Relaxed structures from a DFT study of the reaction O-Hf(NEtMe)3* + O → O-HfO(NEtMe)2* + NEtMe (ligand's substitution by a radical; following O-H* + Hf(NEtMe)4 → O-Hf(NEtMe)3* + HNEtMe; the grafted Hf is bonded to one O and one OH of the surface) on α-cristobalite SiO2(101) with 4.9 single silanols per nm²

They can include metastable forms and reference structures, such as a clean host or a free molecule. Learned potentials proposed many of the starting structures, and made any amorphous part.

A slab (C6H31HfN2O65Si32, net moment 1 μB), relaxed in r2SCAN+rVV10 with the first 40 atoms held:
137
Lattice="12.8567 0 0 -2.0524 12.6918 0 0 0 25" pbc="T T F"
H 7.08 2.814 6
H 3.353 5.987 6
H -0.375 9.16 6
H 8.755 12.333 6
H 1.73 0.184 6.474
H 10.859 3.357 6.474
H 7.132 6.53 6.474
H 3.405 9.703 6.474
O 5.86 1.102 7.332
O 2.133 4.275 7.332
O 11.262 7.448 7.332
O 7.535 10.621 7.332
Si 6.589 2.542 7.355
Si 2.862 5.715 7.355
Si -0.866 8.888 7.355
Si 8.264 12.061 7.355
Si 2.254 0.295 7.843
O 9.267 0.518 7.774
Si 11.383 3.467 7.843
O 5.539 3.691 7.774
Si 7.656 6.64 7.843
O 1.812 6.864 7.774
Si 3.929 9.813 7.843
O 10.941 10.037 7.774
O 0 2.816 7.898
O 9.129 5.989 7.898
O 5.402 9.162 7.898
O 1.675 12.335 7.898
Si 5.232 0.017 8.345
O 2.383 1.84 8.29
Si 1.505 3.19 8.345
O 11.512 5.013 8.29
Si 10.634 6.363 8.345
O 7.785 8.186 8.29
Si 6.907 9.536 8.345
O 4.058 11.358 8.29
O 7.806 2.577 8.414
O 4.078 5.75 8.414
O 0.351 8.923 8.414
O 9.481 12.096 8.414
Si 5.381 4.895 8.848
Si 10.773 11.241 8.848
Si 9.103 1.719 8.851
O 10.409 2.671 8.864
O 6.682 5.851 8.862
Si 1.648 8.063 8.853
O 2.953 9.017 8.865
O -0.77 12.182 8.868
O 5.239 0.634 9.843
O 1.552 3.792 9.84
O 10.702 7.005 9.82
O 6.954 10.167 9.828
O 8.879 1.155 10.346
O 5.21 4.331 10.349
O 1.447 7.481 10.35
O 10.495 10.696 10.345
O 9.321 5.237 11.177
O 5.502 8.47 11.203
Si 4.641 0.368 11.324
O 0.196 2.036 11.256
Si 0.938 3.475 11.297
Si 10.057 6.675 11.252
Si 6.301 9.878 11.267
O 1.811 11.633 11.279
O -0.122 4.657 11.636
O 8.99 7.833 11.606
O 5.291 11.07 11.645
O 3.637 1.558 11.743
Si 9.435 1.304 11.86
Si 5.724 4.529 11.871
Si 1.938 7.647 11.883
O -0.334 10.155 11.902
Si 11.048 10.805 11.856
O 10.906 0.662 11.966
O 7.204 3.92 12.075
O 3.425 7.051 12.08
O 9.566 2.857 12.3
Si 8.754 4.248 12.337
O 5.836 6.094 12.275
Si 4.961 7.447 12.341
O 2.023 9.2 12.319
Si 1.173 10.578 12.328
O 5.837 0.355 12.411
Si 12.418 1.054 12.394
O 2.094 3.531 12.421
O 11.212 6.692 12.386
O 7.468 9.836 12.391
O -1.683 12.323 12.406
Si 8.781 8.965 12.739
O 8.423 0.518 12.843
O 4.702 3.755 12.83
Si -0.338 5.801 12.755
O 0.925 6.813 12.837
O 10.063 9.952 12.833
Si 5.107 12.204 12.792
Si 3.446 2.735 12.857
O 12.491 1.795 13.821
O 8.963 5.001 13.778
O 5.115 8.17 13.803
O 1.174 11.212 13.801
H 9.861 4.939 14.135
O -0.684 5.099 14.186
H 8.654 7.27 14.178
H 6.01 8.173 14.165
O 8.506 8.227 14.171
H 4.794 10.538 14.212
O 4.955 11.488 14.244
H -0.421 4.172 14.273
O 3.357 2.197 14.363
H 0.308 1.412 14.485
H 2.533 1.755 14.705
H -1.355 8.517 14.728
H 0.303 8.924 15.201
O 1.399 0.755 15.311
Hf 0.157 11.801 15.37
C -0.737 8.924 15.539
H 9.69 12.182 15.582
H 9.691 9.671 15.722
N -1.183 10.259 15.89
H 2.45 10.11 16.302
H -0.825 8.244 16.395
C 10.317 10.277 16.391
C 9.742 11.669 16.543
H 4.44 1.705 16.575
H 3.531 11.466 16.611
H 8.731 11.607 16.948
C 2.627 10.956 16.968
N 1.488 11.849 16.979
H 10.343 12.284 17.216
H 10.309 9.745 17.356
H 5.675 0.872 17.538
C 4.668 1.29 17.557
C 3.628 0.235 17.947
H 2.646 0.708 18.016
H 2.829 10.575 17.977
H 4.65 2.098 18.289
H 1.822 12.504 18.93

A slab (C6H31HfN2O65Si32, net moment 1 μB), relaxed in r2SCAN+rVV10 with the first 40 atoms held:
137
Lattice="12.8567 0 0 -2.0524 12.6918 0 0 0 25" pbc="T T F"
H 7.08 2.814 6
H 3.353 5.987 6
H -0.375 9.16 6
H 8.755 12.333 6
H 1.73 0.184 6.474
H 10.859 3.357 6.474
H 7.132 6.53 6.474
H 3.405 9.703 6.474
O 5.86 1.102 7.332
O 2.133 4.275 7.332
O 11.262 7.448 7.332
O 7.535 10.621 7.332
Si 6.589 2.542 7.355
Si 2.862 5.715 7.355
Si -0.866 8.888 7.355
Si 8.264 12.061 7.355
Si 2.254 0.295 7.843
O 9.267 0.518 7.774
Si 11.383 3.467 7.843
O 5.539 3.691 7.774
Si 7.656 6.64 7.843
O 1.812 6.864 7.774
Si 3.929 9.813 7.843
O 10.941 10.037 7.774
O 0 2.816 7.898
O 9.129 5.989 7.898
O 5.402 9.162 7.898
O 1.675 12.335 7.898
Si 5.232 0.017 8.345
O 2.383 1.84 8.29
Si 1.505 3.19 8.345
O 11.512 5.013 8.29
Si 10.634 6.363 8.345
O 7.785 8.186 8.29
Si 6.907 9.536 8.345
O 4.058 11.358 8.29
O 7.806 2.577 8.414
O 4.078 5.75 8.414
O 0.351 8.923 8.414
O 9.481 12.096 8.414
Si 9.101 1.719 8.849
Si 5.379 4.894 8.85
O 10.408 2.67 8.865
O 6.682 5.848 8.864
Si 1.648 8.066 8.861
O 2.956 9.014 8.864
Si 10.773 11.242 8.853
O -0.769 12.182 8.866
O 5.283 0.634 9.836
O 1.561 3.791 9.839
O 10.685 6.996 9.826
O 6.946 10.158 9.832
O 8.857 1.15 10.338
O 5.195 4.331 10.354
O 1.443 7.522 10.373
O 10.498 10.725 10.359
O 0.142 2.046 11.213
O 9.271 5.258 11.192
O 5.513 8.449 11.224
O 1.833 11.579 11.195
Si 4.649 0.313 11.283
Si 0.902 3.471 11.275
Si 10.035 6.684 11.261
Si 6.293 9.87 11.272
O 3.615 1.504 11.65
O -0.125 4.674 11.609
O 8.99 7.861 11.62
O 5.27 11.058 11.635
Si 9.4 1.305 11.854
Si 5.691 4.509 11.884
Si 1.902 7.681 11.921
O -0.35 10.214 11.937
Si 11.032 10.857 11.879
O 10.867 0.658 11.963
O 7.172 3.918 12.104
O 3.395 7.098 12.121
O 9.536 2.861 12.28
Si 8.726 4.251 12.348
O 5.76 6.062 12.325
Si 1.161 10.632 12.338
O 5.794 0.325 12.424
Si 12.367 1.099 12.391
O 2.065 3.479 12.411
O 11.189 6.677 12.394
Si 4.941 7.452 12.373
O 1.963 9.222 12.406
O 7.456 9.855 12.398
O -1.711 12.381 12.425
O 8.378 0.526 12.833
Si 3.417 2.663 12.752
O 4.671 3.673 12.82
Si -0.359 5.789 12.757
Si 8.776 8.995 12.754
O 10.046 9.992 12.84
Si 5.084 12.186 12.788
O 0.897 6.808 12.85
O 1.208 11.424 13.726
O 12.43 1.908 13.772
O 8.944 4.98 13.797
O 5.127 8.182 13.826
H 9.844 4.919 14.149
O 3.235 1.949 14.223
H -0.523 4.07 14.166
O -0.689 5.028 14.158
H 8.682 7.32 14.222
H 6.028 8.19 14.173
O 8.489 8.266 14.187
H 4.829 10.514 14.218
O 4.942 11.472 14.238
H 0.216 1.539 14.542
H 2.349 2.098 14.663
H -1.188 9.169 14.982
H 0.56 9.341 15.185
Hf 0.531 12.535 15.242
H 9.834 11.863 15.333
O 1.183 1.065 15.417
C -0.398 9.489 15.679
H 9.622 10.13 15.67
N -0.59 10.872 16.031
H 2.95 11.091 16.139
C 9.812 11.105 16.117
H -0.467 8.844 16.562
H 8.993 11.338 16.799
C -1.726 11.121 16.898
H 3.851 12.397 16.888
N 1.745 12.636 16.893
H 4.517 2.583 17.033
C 2.931 11.806 16.964
H -1.599 12.104 17.352
H 11.105 10.361 17.688
H 2.96 11.251 17.91
C 3.639 0.861 18.008
H 2.62 1.255 17.983
H 5.66 1.678 18.036
C 4.629 2.025 17.964
H 4.443 2.702 18.8
H 3.761 0.309 18.951

A slab (C6H31HfN2O65Si32, net moment 1 μB), relaxed in r2SCAN+rVV10 with the first 40 atoms held:
137
Lattice="12.8567 0 0 -2.0524 12.6918 0 0 0 25" pbc="T T F"
H 7.08 2.814 6
H 3.353 5.987 6
H -0.375 9.16 6
H 8.755 12.333 6
H 1.73 0.184 6.474
H 10.859 3.357 6.474
H 7.132 6.53 6.474
H 3.405 9.703 6.474
O 5.86 1.102 7.332
O 2.133 4.275 7.332
O 11.262 7.448 7.332
O 7.535 10.621 7.332
Si 6.589 2.542 7.355
Si 2.862 5.715 7.355
Si -0.866 8.888 7.355
Si 8.264 12.061 7.355
Si 2.254 0.295 7.843
O 9.267 0.518 7.774
Si 11.383 3.467 7.843
O 5.539 3.691 7.774
Si 7.656 6.64 7.843
O 1.812 6.864 7.774
Si 3.929 9.813 7.843
O 10.941 10.037 7.774
O 0 2.816 7.898
O 9.129 5.989 7.898
O 5.402 9.162 7.898
O 1.675 12.335 7.898
Si 5.232 0.017 8.345
O 2.383 1.84 8.29
Si 1.505 3.19 8.345
O 11.512 5.013 8.29
Si 10.634 6.363 8.345
O 7.785 8.186 8.29
Si 6.907 9.536 8.345
O 4.058 11.358 8.29
O 7.806 2.577 8.414
O 4.078 5.75 8.414
O 0.351 8.923 8.414
O 9.481 12.096 8.414
Si 5.38 4.894 8.848
Si 10.773 11.241 8.849
Si 9.102 1.719 8.851
O 10.409 2.671 8.865
O 6.682 5.85 8.862
Si 1.648 8.064 8.854
O 2.953 9.017 8.865
O -0.77 12.182 8.868
O 5.239 0.633 9.842
O 1.554 3.792 9.84
O 10.704 7.004 9.82
O 6.954 10.164 9.829
O 8.876 1.156 10.345
O 5.207 4.331 10.349
O 10.499 10.702 10.349
O 1.444 7.486 10.351
O 0.196 2.032 11.249
O 9.319 5.235 11.174
O 5.499 8.467 11.204
Si 4.642 0.364 11.323
Si 0.939 3.472 11.296
Si 10.057 6.672 11.25
Si 6.297 9.875 11.267
O 1.813 11.629 11.276
O -0.123 4.653 11.634
O 8.99 7.833 11.599
O 5.29 11.069 11.644
O 3.635 1.553 11.74
Si 9.431 1.304 11.859
Si 5.719 4.526 11.871
Si 1.933 7.648 11.886
O -0.336 10.163 11.919
Si 11.045 10.809 11.862
O 10.903 0.662 11.962
O 7.201 3.92 12.073
O 3.42 7.051 12.08
O 9.563 2.857 12.3
Si 8.75 4.247 12.334
O 5.829 6.09 12.278
Si 4.956 7.444 12.342
O 2.017 9.199 12.329
Si 1.176 10.583 12.335
O 5.837 0.351 12.411
Si 12.412 1.061 12.392
O 2.092 3.525 12.422
O 11.209 6.688 12.387
O 7.465 9.831 12.392
O -1.691 12.327 12.421
Si 8.779 8.96 12.734
O 8.423 0.516 12.842
O 4.699 3.747 12.829
Si -0.341 5.796 12.753
O 0.92 6.811 12.838
O 10.058 9.951 12.833
Si 5.107 12.2 12.794
Si 3.444 2.727 12.858
O 12.479 1.816 13.811
O 8.96 5.005 13.773
O 5.108 8.167 13.804
O 1.185 11.228 13.804
H 9.856 4.94 14.133
O -0.686 5.09 14.183
H 8.645 7.255 14.16
H 6.001 8.173 14.168
O 8.509 8.213 14.164
H 4.782 10.539 14.216
O 4.961 11.485 14.245
H -0.434 4.158 14.261
O 3.354 2.181 14.36
H 0.286 1.431 14.487
H 2.517 1.782 14.714
H -1.316 8.522 14.659
H 0.309 8.948 15.227
H 9.539 12.008 15.189
O 1.358 0.78 15.323
Hf 0.139 11.836 15.353
C -0.749 8.943 15.501
H 9.686 9.555 15.697
N -1.229 10.277 15.801
H 2.475 10.24 16.218
C 9.602 11.65 16.218
C 10.261 10.288 16.277
H -0.889 8.274 16.359
H 8.588 11.584 16.613
H 10.152 12.397 16.794
C 2.438 10.863 17.114
N 1.309 11.768 17.063
H 3.38 11.424 17.17
H 10.269 9.904 17.31
H 2.596 0.803 17.907
H 2.387 10.203 17.988
C 1.217 12.682 18.187
H 4.259 0.427 18.375
H -0.285 11.579 19.288
C 0.704 12.006 19.459
H 1.371 11.211 19.791
H 2.682 0.048 20.262
